Relaxed structures from a DFT study of randomly placed Al atoms on W sites in W (Im-3m); 12.0 per 100 lattice sites

They can include metastable forms, forms that only their symmetry keeps from distorting, and reference structures, such as a clean host or a free molecule. Many lattices were held, and may come from another functional. Learned potentials proposed many of the starting structures, and made any amorphous part.

A periodic cell (24 Al and 176 W atoms), relaxed in PBEsol with the lattice free:
200
Lattice="-3.131 -6.2686 -12.5563 3.1325 -12.5342 6.2762 -14.1012 -1.5661 4.711" pbc="T T T"
W -3.146 -6.279 -12.534
W -4.7 -7.829 -11.025
W -6.266 -9.398 -9.406
W -3.145 -9.41 -9.424
W -6.277 -6.264 -9.417
W -3.165 -6.262 -9.396
Al -1.585 -14.123 -7.855
W -1.578 -10.964 -7.871
W -4.658 -7.851 -7.861
W -10.989 -7.829 -7.862
W -7.809 -7.814 -7.862
W -4.703 -4.709 -7.854
W -7.798 -10.966 -7.838
W -4.698 -11.004 -7.839
W -14.084 -7.86 -7.836
Al -1.586 -7.841 -7.829
W -6.33 -15.683 -6.266
W -3.145 -15.691 -6.254
Al -12.539 -12.538 -6.274
W -9.447 -12.542 -6.319
W -6.291 -12.519 -6.267
W -3.133 -12.511 -6.254
W -12.492 -9.444 -6.275
Al -9.4 -9.411 -6.278
W -6.306 -9.396 -6.272
W -3.164 -9.408 -6.263
W -12.574 -6.289 -6.289
W -9.416 -6.307 -6.277
W -6.267 -6.266 -6.279
W -15.658 -9.363 -6.239
W -3.12 -6.23 -6.221
W -1.591 -14.119 -4.767
W -7.803 -17.251 -4.699
W -4.68 -17.236 -4.711
W -1.522 -17.235 -4.705
W -14.089 -14.111 -4.666
W -10.957 -14.09 -4.688
W -7.813 -14.078 -4.699
W -4.706 -14.102 -4.743
W -14.105 -10.963 -4.704
W -10.96 -10.969 -4.673
W -7.822 -10.986 -4.687
W -4.7 -10.972 -4.707
W -1.592 -10.971 -4.722
W -1.523 -7.873 -4.733
W -14.071 -7.834 -4.668
W -10.981 -7.83 -4.697
W -7.826 -7.826 -4.686
W -4.704 -7.848 -4.731
W -7.821 -4.721 -4.724
W -4.712 -4.689 -4.724
W -1.552 -4.677 -4.736
W -9.442 -18.773 -3.176
W -6.284 -18.818 -3.155
W -12.511 -15.731 -3.151
W -12.517 -12.547 -3.192
Al 0.023 -12.54 -3.153
W -9.403 -9.402 -3.173
W -15.682 -6.287 -3.192
Al -9.397 -15.672 -3.12
W -6.305 -15.674 -3.125
W -3.149 -15.665 -3.133
W -0.026 -15.597 -3.123
W -9.394 -12.575 -3.141
W -6.253 -12.536 -3.134
W -3.105 -12.522 -3.123
W -0.022 -9.478 -3.134
W -12.544 -9.423 -3.122
W -6.266 -9.395 -3.126
W -3.133 -9.363 -3.138
W -12.52 -6.256 -3.142
W -6.224 -6.251 -3.13
Al -3.1 -6.278 -3.146
W -9.374 -6.241 -3.121
W -3.158 -3.187 -3.147
W -6.303 -3.101 -3.134
W -7.819 -17.257 -1.554
W -4.703 -17.228 -1.576
Al -14.058 -14.095 -1.591
W -11.028 -14.094 -1.55
W -4.704 -14.099 -1.587
W -1.596 -14.12 -1.577
W -14.114 -11.027 -1.578
W -10.952 -10.979 -1.575
W -7.832 -10.961 -1.559
W -4.693 -10.973 -1.575
W -1.584 -10.951 -1.584
W -4.707 -7.851 -1.573
W -1.471 -7.851 -1.557
Al -14.095 -7.812 -1.588
W -10.979 -7.832 -1.588
W -7.84 -7.827 -1.566
W -14.101 -4.714 -1.567
W -10.982 -4.718 -1.555
W -7.818 -4.724 -1.561
W -4.719 -4.682 -1.572
W -1.517 -4.641 -1.566
Al -1.601 -1.574 -1.574
W -14.107 -17.197 -1.541
W -10.951 -17.244 -1.532
W -7.819 -14.083 -1.549
Al -12.54 -18.795 0.036
W -12.508 -15.722 0.001
W -9.392 -15.67 -0.033
W -6.255 -15.677 0.034
W -3.128 -15.668 -0.001
W 0.001 -15.617 -0.003
W -12.501 -12.472 -0.012
W -9.398 -12.532 0.003
W -6.257 -12.528 0.009
W -3.107 -12.52 0.036
Al 0.033 -12.532 -0.003
W 0.014 -9.465 0.012
Al -12.571 -9.442 -0.013
W -9.423 -9.404 -0.022
W -6.271 -9.401 0.012
W -3.124 -9.36 -0.008
W -12.517 -6.277 0.016
W -6.229 -6.272 0.034
Al -3.095 -6.268 0.007
W -0.06 -6.267 0
W -3.147 -3.182 0.019
W 0.017 -3.152 0.017
W -9.398 -3.099 -0.038
W -6.271 -3.131 0.003
W -9.384 -6.263 0.055
W -4.709 -14.096 1.53
W -4.718 -10.955 1.547
W -7.824 -7.868 1.538
W -14.174 -7.815 1.538
W -11.006 -7.847 1.529
W -7.834 -4.668 1.539
W -7.847 -17.254 1.554
W -10.952 -17.216 1.597
W -11.019 -14.111 1.571
W -7.866 -14.078 1.558
W -1.555 -14.12 1.564
W 1.587 -14.111 1.61
W -10.935 -10.988 1.592
W -7.827 -10.968 1.576
W -1.561 -10.94 1.554
W -4.691 -7.862 1.568
W -1.535 -7.84 1.618
W -14.087 -4.71 1.566
W -10.995 -4.682 1.554
W -4.702 -4.666 1.563
W -1.526 -4.679 1.598
W -7.824 -1.581 1.597
W -4.7 -1.557 1.571
W -12.492 -15.693 3.146
W -9.358 -15.658 3.128
Al -6.275 -15.665 3.135
W -12.504 -12.484 3.124
W -9.385 -12.527 3.135
Al -3.117 -12.537 3.141
W -0.056 -12.535 3.096
W -3.151 -9.454 3.123
Al -12.586 -9.403 3.138
W -0.005 -9.428 3.129
W -9.417 -9.335 3.119
Al -9.446 -6.278 3.101
Al -6.244 -6.27 3.134
W -3.182 -6.263 3.093
W -0.01 -6.249 3.116
W -9.419 -3.161 3.128
W -12.577 -3.102 3.149
W -6.229 -12.551 3.176
W -6.275 -9.367 3.193
W -12.487 -6.289 3.152
W -6.269 -3.177 3.177
W -11.009 -14.085 4.702
W -7.885 -14.097 4.702
W -4.673 -14.122 4.721
W -1.497 -14.1 4.729
W -7.899 -10.954 4.675
W -4.693 -10.954 4.684
W 1.616 -10.96 4.717
Al -10.923 -10.94 4.742
W -1.537 -10.918 4.716
W -11.004 -7.884 4.732
W -7.857 -7.815 4.676
W -4.624 -7.825 4.72
Al -1.604 -7.84 4.703
W -10.993 -4.673 4.714
W -7.862 -4.71 4.683
W -3.177 -12.538 6.249
W -9.4 -15.659 6.27
W -12.502 -12.519 6.308
W -9.341 -12.528 6.326
Al -6.272 -12.534 6.265
W -0.032 -12.527 6.286
W -12.528 -9.38 6.315
Al -6.263 -9.377 6.252
W -9.333 -9.345 6.282
W -12.48 -6.256 6.282
W -10.988 -14.104 7.82
W -10.98 -10.957 7.794
W -7.843 -10.942 7.838
W -7.831 -14.132 7.861
Al -9.419 -12.526 9.417

A periodic cell (24 Al and 176 W atoms), relaxed in PBEsol with the lattice free:
200
Lattice="0.0041 -6.2699 -12.5445 -12.5433 -6.2652 3.138 -6.2757 12.5411 -6.2709" pbc="T T T"
Al -7.84 4.689 -17.243
W -15.672 0.041 -15.68
W -12.552 0.014 -15.654
W -12.578 3.145 -15.693
W -6.217 3.112 -15.669
W -9.418 3.12 -15.627
W -6.265 6.272 -15.641
W -7.846 4.704 -14.179
W -17.295 -1.552 -14.125
W -10.974 -1.58 -14.14
W -7.853 -1.557 -14.096
W -4.689 -1.556 -14.09
W -14.107 -1.548 -14.123
W -17.26 1.56 -14.096
W -14.102 1.563 -14.091
W -10.986 1.564 -14.124
W -7.824 1.554 -14.12
W -4.712 1.558 -14.106
W -4.708 4.712 -14.112
W -10.991 4.755 -14.114
W -6.275 -3.168 -12.553
W -3.121 -3.14 -12.551
W -3.149 -0.024 -12.556
W -15.671 3.142 -12.576
W -12.514 3.144 -12.557
W -12.53 -6.259 -12.539
W -15.673 -6.243 -12.545
Al -15.666 -3.124 -12.54
W -12.584 -3.129 -12.54
W -9.426 -3.133 -12.503
W -15.675 -0.028 -12.543
W -12.54 0.004 -12.537
W -9.402 0.03 -12.548
W -6.268 -0.002 -12.543
Al -9.409 3.148 -12.545
W -6.313 3.169 -12.536
W -9.364 6.204 -12.528
Al -6.284 6.269 -12.541
W -6.26 9.366 -12.532
W -4.642 -7.858 -10.959
W -14.115 -7.842 -10.957
W -11.001 -7.812 -10.987
W -10.982 -4.708 -10.989
W -7.852 -4.69 -10.97
W -1.563 -4.719 -10.98
W -10.979 -1.553 -11.002
W -7.846 -1.562 -10.986
W -4.696 -1.552 -10.957
W -7.806 1.547 -10.963
W -17.25 1.595 -10.983
W -14.121 1.58 -10.975
W -10.994 1.557 -10.958
W -4.653 1.561 -10.983
W -4.648 4.685 -10.964
W -7.862 7.857 -10.965
W -7.808 -7.824 -10.949
W -14.101 -4.715 -10.922
W -4.668 -4.69 -10.938
W -1.574 -1.558 -10.94
W -14.093 -1.549 -10.923
W -14.133 4.711 -10.932
W -10.996 4.715 -10.916
W -7.825 4.697 -10.943
W -6.291 -6.26 -9.467
W -15.713 -3.129 -9.473
W -9.399 3.12 -9.456
W -12.503 -9.401 -9.403
Al -9.407 -9.402 -9.401
W -12.53 -6.295 -9.429
W -9.412 -6.275 -9.394
W -3.129 -6.277 -9.418
W -3.161 -3.154 -9.442
W -12.472 -3.131 -9.433
Al -9.43 -3.127 -9.371
Al -6.289 -3.117 -9.41
W -15.733 0.019 -9.423
W -12.539 0.022 -9.422
W -9.42 -0.035 -9.407
W -6.296 -0.013 -9.407
W -3.169 0.005 -9.412
W -15.688 3.142 -9.425
W -12.552 3.123 -9.444
W -6.274 3.125 -9.394
W -3.165 3.137 -9.384
W -12.548 6.343 -9.442
W -9.39 6.291 -9.394
W -6.266 6.268 -9.438
W -6.298 9.41 -9.409
Al -14.112 -4.69 -7.855
Al -14.118 -1.559 -7.855
W -4.693 1.558 -7.864
Al -10.994 4.693 -7.888
W -10.991 -7.822 -7.823
W -7.827 -7.822 -7.809
W -11.024 -4.713 -7.824
W -7.819 -4.728 -7.829
Al -4.673 -4.743 -7.816
W -1.609 -4.647 -7.846
Al -4.705 -1.558 -7.798
Al -1.562 -1.571 -7.833
W -11.034 -1.535 -7.831
W -7.842 -1.547 -7.805
W -17.237 1.588 -7.82
W -14.114 1.588 -7.843
W -10.978 1.615 -7.836
W -7.844 1.58 -7.834
W -17.209 4.714 -7.836
Al -14.124 4.732 -7.84
W -7.853 4.694 -7.847
W -4.71 4.702 -7.841
W -10.966 7.793 -7.846
W -7.818 7.85 -7.849
W -12.536 -9.418 -6.285
W -12.522 -6.265 -6.268
W -9.39 -6.263 -6.27
W -6.275 -6.272 -6.286
W -9.413 -3.133 -6.317
W -15.684 0.021 -6.256
W -12.511 0.017 -6.261
W -9.371 0.015 -6.282
Al -6.282 0.021 -6.258
W -12.555 3.121 -6.264
W -9.374 3.141 -6.285
W -3.116 3.147 -6.268
W -15.692 6.343 -6.257
Al -9.38 6.287 -6.274
W -6.307 6.261 -6.279
W -9.43 9.362 -6.272
W -6.262 9.394 -6.284
W -12.525 -3.121 -6.248
W -6.292 -3.14 -6.235
W -3.134 -3.145 -6.248
W -3.158 0.043 -6.238
W -6.247 3.105 -6.241
W -15.708 3.153 -6.249
W -12.532 6.332 -6.243
W -4.69 -4.718 -4.758
W -11.009 -7.834 -4.698
W -14.107 -4.734 -4.739
W -10.98 -4.705 -4.722
W -7.84 -4.687 -4.723
W -14.112 -1.567 -4.743
Al -7.83 -1.564 -4.697
W -4.685 -1.572 -4.739
W -1.556 -1.562 -4.733
W -10.978 -1.524 -4.712
W -7.881 1.545 -4.706
W -17.235 1.576 -4.699
W -14.113 1.576 -4.711
W -10.991 1.623 -4.698
W -4.679 1.559 -4.722
W -1.572 1.574 -4.714
W -17.233 4.699 -4.706
W -14.072 4.698 -4.74
Al -10.991 4.683 -4.663
W -7.877 4.71 -4.702
W -4.681 4.711 -4.722
W -14.078 7.814 -4.698
W -10.983 7.819 -4.709
W -4.714 7.823 -4.718
W -7.834 7.887 -4.693
W -12.535 -6.253 -3.11
W -9.417 -6.213 -3.148
Al -9.435 -3.16 -3.145
Al -6.232 -3.156 -3.118
W -12.508 -3.135 -3.146
W -3.181 -3.126 -3.134
W -15.693 0.006 -3.134
W -12.553 0.011 -3.145
W -9.411 -0.011 -3.149
W -6.254 0.018 -3.103
W -3.126 -0.007 -3.131
W -15.675 3.149 -3.097
W -12.549 3.128 -3.111
W -9.364 3.132 -3.105
Al -6.277 3.127 -3.138
W -3.166 3.141 -3.14
W -6.27 6.221 -3.132
W -9.399 6.287 -3.146
W -11.012 -4.692 -1.567
W -7.835 -4.741 -1.557
W -14.07 -1.569 -1.575
Al -10.974 -1.553 -1.561
W -4.674 -1.581 -1.571
W -1.556 -1.565 -1.552
W -7.886 -1.528 -1.611
W -10.972 1.531 -1.565
W -14.099 1.554 -1.569
W -7.878 1.571 -1.562
W -4.673 1.567 -1.569
W -1.574 1.569 -1.573
W -12.545 -6.271 0.003
Al -9.381 -3.161 0.034
W -12.549 -3.139 0.016
W -6.311 -3.079 -0.044
W -9.36 -0.02 0.014
Al -6.254 0 -0.006
W -3.186 -0.005 -0.011
W -11.007 -4.732 1.579
W -12.539 -6.252 3.126

A periodic cell (24 Al and 176 W atoms), relaxed in PBEsol with the lattice free:
200
Lattice="0 12.5417 6.2716 -0.0017 6.2706 -12.5427 -15.6776 0.0008 -0.0016" pbc="T T T"
Al -12.526 6.267 -12.515
Al -7.859 7.827 -10.991
W -4.706 7.819 -10.961
W -1.545 7.84 -10.965
Al -14.126 7.858 -10.974
W -10.953 7.834 -10.918
W -12.54 6.25 -9.437
W -9.399 6.267 -9.415
W -6.261 6.29 -9.397
W -3.132 6.27 -9.399
W -0.015 6.274 -9.404
W -12.549 9.439 -9.412
Al -6.28 9.42 -9.374
W -3.159 9.386 -9.425
W -0.021 9.425 -9.393
W -9.375 9.467 -9.403
W -12.507 12.55 -9.376
Al -9.418 12.53 -9.395
W -14.091 4.717 -7.857
W -1.584 4.722 -7.852
W -14.072 7.839 -7.883
W -4.722 14.075 -7.855
Al -1.588 14.092 -7.851
W -10.971 4.708 -7.842
W -7.833 4.698 -7.836
W -4.708 4.717 -7.849
Al -10.976 7.846 -7.849
W -7.897 7.826 -7.849
W -4.7 7.859 -7.817
W -1.559 7.857 -7.805
W -10.98 10.917 -7.849
W -14.132 10.958 -7.848
W -7.797 11.018 -7.791
Al -4.695 11.012 -7.828
W -1.613 11.015 -7.84
W -14.141 14.104 -7.802
W -10.95 14.136 -7.794
Al -7.813 14.124 -7.828
W -12.596 3.145 -6.263
W -9.405 3.14 -6.256
W -6.268 3.153 -6.278
W -15.672 6.233 -6.289
W -12.559 6.27 -6.269
W -9.393 6.261 -6.254
W -6.266 6.275 -6.268
W -3.151 6.256 -6.25
W -15.671 9.405 -6.283
W -12.555 9.449 -6.26
W -6.28 9.391 -6.291
W -3.141 9.405 -6.268
W -15.659 12.512 -6.296
Al -12.54 12.527 -6.302
W -9.445 12.515 -6.317
W -12.552 15.721 -6.311
W -9.397 15.707 -6.272
Al -3.141 15.65 -6.265
W -0.037 15.702 -6.29
W -9.391 9.412 -6.248
W -6.276 12.546 -6.236
W -3.14 12.573 -6.23
W -6.227 15.687 -6.243
W -3.123 18.794 -6.247
W -14.091 4.715 -4.697
W -10.969 4.699 -4.704
W -7.84 4.717 -4.711
W -4.71 4.655 -4.709
W -1.562 4.738 -4.708
W -14.148 7.85 -4.716
W -10.983 7.843 -4.745
W -7.834 7.845 -4.703
W -4.695 7.846 -4.686
Al -1.558 7.842 -4.701
W -1.576 10.923 -4.705
W -14.121 11.003 -4.695
W -10.953 10.99 -4.7
W -7.831 10.978 -4.687
W -4.707 10.969 -4.744
Al -14.152 14.143 -4.7
Al -10.945 14.128 -4.694
W -7.876 14.127 -4.74
W -4.71 14.102 -4.677
W -1.516 14.08 -4.718
W -14.125 17.217 -4.686
W -10.97 17.185 -4.699
W -1.568 17.249 -4.704
W -7.844 17.282 -4.697
W -4.72 17.254 -4.707
W -15.674 3.109 -3.178
W -6.252 6.253 -3.158
W -12.567 12.493 -3.153
W -12.555 15.688 -3.151
W -3.143 15.682 -3.17
W -12.541 3.132 -3.143
W -9.421 3.134 -3.135
W -6.298 3.114 -3.082
W -3.123 3.186 -3.134
W -0.012 6.247 -3.12
W -12.548 6.268 -3.135
W -9.405 6.267 -3.122
Al -3.141 6.26 -3.132
W -15.65 9.412 -3.119
W -12.536 9.385 -3.131
W -9.417 9.393 -3.135
W -6.29 9.417 -3.145
W -3.126 9.415 -3.097
W -9.366 12.51 -3.137
W -3.142 12.548 -3.127
W -0.031 12.532 -3.118
W -6.254 12.553 -3.126
W -9.376 15.711 -3.131
W -6.267 15.681 -3.133
W -0.02 15.7 -3.09
W -10.969 1.575 -1.578
W -4.661 1.555 -1.587
W -1.568 1.567 -1.561
W -14.109 4.712 -1.566
W -10.98 4.702 -1.57
W -7.851 4.711 -1.591
W -4.702 4.731 -1.561
W -1.557 4.685 -1.555
W -14.102 7.841 -1.571
W -10.966 7.845 -1.581
W -7.801 7.842 -1.563
Al -4.719 7.835 -1.568
W -1.55 7.841 -1.589
W -14.103 10.973 -1.574
W -10.979 11.009 -1.564
W -7.844 10.975 -1.571
W -4.721 10.968 -1.594
W -1.554 10.987 -1.584
W -14.063 14.101 -1.615
Al -10.981 14.114 -1.562
W -7.883 14.106 -1.583
W -1.579 14.096 -1.582
W -7.868 1.533 -1.545
W -14.132 1.583 -1.543
W -4.72 14.118 -1.536
W -6.273 0.035 -0.046
W -12.517 3.123 -0.032
W -9.377 3.148 -0.021
Al -6.246 3.143 -0.03
W -3.178 3.128 -0.004
W -0.032 3.152 -0.016
W -6.273 6.235 -0.008
W -15.673 6.28 -0.004
W -12.543 6.269 0.013
W -9.412 6.271 0.041
W -3.122 6.274 -0.028
W -12.549 9.402 -0.002
W -9.403 9.404 -0.008
W -6.255 9.404 0.012
Al -3.127 9.408 -0.002
W -0.024 9.421 0.038
W -12.56 12.524 0.027
W -9.397 12.524 0.02
W -6.287 12.533 0.014
W -3.128 12.496 -0.015
W -0.004 12.581 0.002
Al -15.673 15.673 -0.015
W -3.085 15.672 -0.025
W -7.86 4.683 1.543
W -4.717 7.84 1.542
W -1.56 10.993 1.548
W -10.975 14.101 1.527
W -14.119 4.658 1.565
W -10.993 4.689 1.561
W -4.688 4.721 1.599
W -1.571 4.698 1.574
W -14.098 7.813 1.561
W -10.983 7.847 1.563
W -1.574 7.799 1.597
W -7.822 7.853 1.588
W -14.09 10.984 1.563
W -10.97 10.97 1.573
W -7.839 10.972 1.569
W -4.696 11.008 1.592
W -14.109 14.096 1.576
W -7.828 14.134 1.554
Al -4.69 14.122 1.566
W -1.62 14.107 1.583
W -6.307 6.245 3.098
W -15.648 6.287 3.113
W -3.14 6.264 3.097
W -12.586 9.409 3.122
W -9.431 9.392 3.117
W -6.268 9.42 3.107
W -3.103 9.41 3.077
Al -0.003 9.41 3.135
W -9.374 12.538 3.142
Al -6.286 12.546 3.144
W 0 12.502 3.134
W -3.136 12.561 3.142
W -12.531 12.545 3.172
W -7.81 10.914 4.72
W -14.117 10.977 4.705
W -10.964 10.969 4.69
Al -4.681 10.956 4.686
W -1.613 10.98 4.694
W -15.667 12.534 6.245
W -9.456 12.534 6.264

A periodic cell (200 W atoms), relaxed in PBEsol with the lattice free:
200
Lattice="-3.1419 -6.2892 -12.5756 3.1434 -12.57 6.2832 -14.1511 -1.5701 4.7179" pbc="T T T"
W -4.714 -7.86 -11.004
W -6.287 -9.431 -9.432
W -3.143 -9.431 -9.433
W -6.287 -6.288 -9.431
W -3.143 -6.288 -9.432
W -1.571 -14.145 -7.863
W -7.86 -11.002 -7.861
W -4.715 -11.002 -7.861
W -1.571 -11.002 -7.862
W -14.148 -7.859 -7.858
W -11.004 -7.859 -7.859
W -7.86 -7.859 -7.86
W -4.715 -7.859 -7.86
W -1.571 -7.859 -7.861
W -4.715 -4.716 -7.859
W -6.288 -15.716 -6.29
W -3.143 -15.716 -6.291
W -12.577 -12.573 -6.288
W -9.432 -12.573 -6.289
W -6.288 -12.573 -6.29
W -3.143 -12.573 -6.29
W -15.721 -9.43 -6.287
W -12.577 -9.43 -6.287
W -9.432 -9.43 -6.288
W -6.288 -9.43 -6.289
W -3.143 -9.43 -6.289
W -12.577 -6.287 -6.286
W -9.432 -6.287 -6.287
W -6.288 -6.287 -6.288
W -3.143 -6.287 -6.288
W -7.86 -17.287 -4.718
W -4.716 -17.287 -4.719
W -1.571 -17.287 -4.72
W -14.149 -14.144 -4.716
W -11.005 -14.144 -4.717
W -7.86 -14.144 -4.718
W -4.716 -14.144 -4.718
W -1.571 -14.144 -4.719
W -14.149 -11.001 -4.715
W -11.005 -11.001 -4.716
W -7.86 -11.001 -4.717
W -4.716 -11.001 -4.718
W -1.571 -11.001 -4.718
W -14.149 -7.858 -4.715
W -11.005 -7.858 -4.715
W -7.86 -7.859 -4.716
W -4.716 -7.859 -4.717
W -1.571 -7.859 -4.717
W -7.86 -4.716 -4.715
W -4.716 -4.716 -4.716
W -1.571 -4.716 -4.716
W -9.433 -18.858 -3.147
W -6.288 -18.858 -3.147
W -12.577 -15.715 -3.145
W -9.433 -15.715 -3.146
W -6.288 -15.715 -3.147
W -3.144 -15.715 -3.147
W 0.001 -15.715 -3.148
W -12.577 -12.572 -3.144
W -9.433 -12.572 -3.145
W -6.288 -12.572 -3.146
W -3.144 -12.573 -3.146
W 0.001 -12.572 -3.147
W -12.577 -9.429 -3.144
W -9.433 -9.429 -3.144
W -6.288 -9.43 -3.145
W -3.144 -9.43 -3.146
W 0.001 -9.43 -3.146
W -15.722 -6.286 -3.142
W -12.577 -6.286 -3.143
W -9.433 -6.287 -3.143
W -6.288 -6.287 -3.144
W -3.144 -6.287 -3.145
W -6.288 -3.144 -3.143
W -3.144 -3.144 -3.144
W -14.15 -17.286 -1.573
W -11.005 -17.286 -1.574
W -7.861 -17.286 -1.575
W -4.716 -17.286 -1.576
W -14.15 -14.143 -1.573
W -11.005 -14.143 -1.573
W -7.861 -14.143 -1.574
W -4.716 -14.143 -1.575
W -1.572 -14.143 -1.575
W -14.15 -11 -1.572
W -11.005 -11 -1.573
W -7.861 -11.001 -1.573
W -4.716 -11.001 -1.574
W -1.572 -11.001 -1.574
W -14.15 -7.857 -1.571
W -11.005 -7.858 -1.572
W -7.861 -7.858 -1.572
W -4.716 -7.858 -1.573
W -1.572 -7.858 -1.574
W -14.15 -4.715 -1.57
W -11.005 -4.715 -1.571
W -7.861 -4.715 -1.572
W -4.716 -4.715 -1.572
W -1.572 -4.715 -1.573
W -1.572 -1.572 -1.572
W -12.578 -18.857 -0.002
W -12.578 -15.714 -0.002
W -9.433 -15.714 -0.002
W -6.289 -15.714 -0.003
W -3.144 -15.715 -0.004
W 0 -15.714 -0.004
W -12.578 -12.571 -0.001
W -9.433 -12.571 -0.001
W -6.289 -12.572 -0.002
W -3.144 -12.572 -0.003
W 0 -12.572 -0.003
W -12.578 -9.429 0
W -9.434 -9.429 -0.001
W -6.289 -9.429 -0.001
W -3.144 -9.429 -0.002
W 0 -9.429 -0.002
W -12.578 -6.286 0.001
W -9.434 -6.286 0
W -6.289 -6.286 0
W -3.145 -6.286 -0.001
W 0 -6.286 -0.002
W -9.434 -3.143 0.001
W -6.289 -3.143 0
W -3.145 -3.143 0
W 0 -3.143 -0.001
W 0 0 0
W -11.006 -17.285 1.57
W -7.861 -17.285 1.569
W -11.006 -14.142 1.57
W -7.861 -14.142 1.57
W -4.717 -14.143 1.569
W -1.572 -14.143 1.568
W 1.572 -14.143 1.568
W -11.006 -11 1.571
W -7.861 -11 1.57
W -4.717 -11 1.57
W -1.572 -11 1.569
W 1.572 -11 1.569
W -14.151 -7.857 1.573
W -11.006 -7.857 1.572
W -7.861 -7.857 1.571
W -4.717 -7.857 1.571
W -1.573 -7.857 1.57
W -14.151 -4.714 1.574
W -11.006 -4.714 1.573
W -7.862 -4.714 1.572
W -4.717 -4.714 1.571
W -1.573 -4.714 1.571
W -7.862 -1.571 1.573
W -4.717 -1.571 1.572
W -12.578 -15.713 3.142
W -9.434 -15.713 3.141
W -6.289 -15.714 3.141
W -12.578 -12.571 3.143
W -9.434 -12.571 3.142
W -6.289 -12.571 3.142
W -3.145 -12.571 3.141
W -0.001 -12.571 3.14
W -12.579 -9.428 3.144
W -9.434 -9.428 3.143
W -6.29 -9.428 3.142
W -3.145 -9.428 3.142
W -0.001 -9.428 3.141
W -12.579 -6.285 3.145
W -9.434 -6.285 3.144
W -6.29 -6.285 3.143
W -3.145 -6.285 3.143
W -0.001 -6.285 3.142
W -12.579 -3.142 3.146
W -9.434 -3.142 3.145
W -6.29 -3.142 3.144
W -11.006 -14.142 4.714
W -7.862 -14.142 4.713
W -4.718 -14.142 4.713
W -1.573 -14.142 4.712
W -11.007 -10.999 4.715
W -7.862 -10.999 4.714
W -4.718 -10.999 4.714
W -1.573 -10.999 4.713
W 1.571 -10.999 4.712
W -11.007 -7.856 4.716
W -7.862 -7.856 4.715
W -4.718 -7.856 4.714
W -1.573 -7.856 4.714
W -11.007 -4.713 4.716
W -7.862 -4.713 4.716
W -9.435 -15.713 6.285
W -9.435 -12.57 6.286
W -6.29 -12.57 6.285
W -3.146 -12.57 6.285
W -0.001 -12.57 6.284
W -12.579 -9.427 6.287
W -9.435 -9.427 6.287
W -6.29 -9.427 6.286
W -12.579 -6.284 6.288
W -11.007 -14.141 7.858
W -7.863 -14.141 7.857
W -11.007 -10.998 7.858
W -7.863 -10.998 7.858
W -9.435 -12.569 9.43
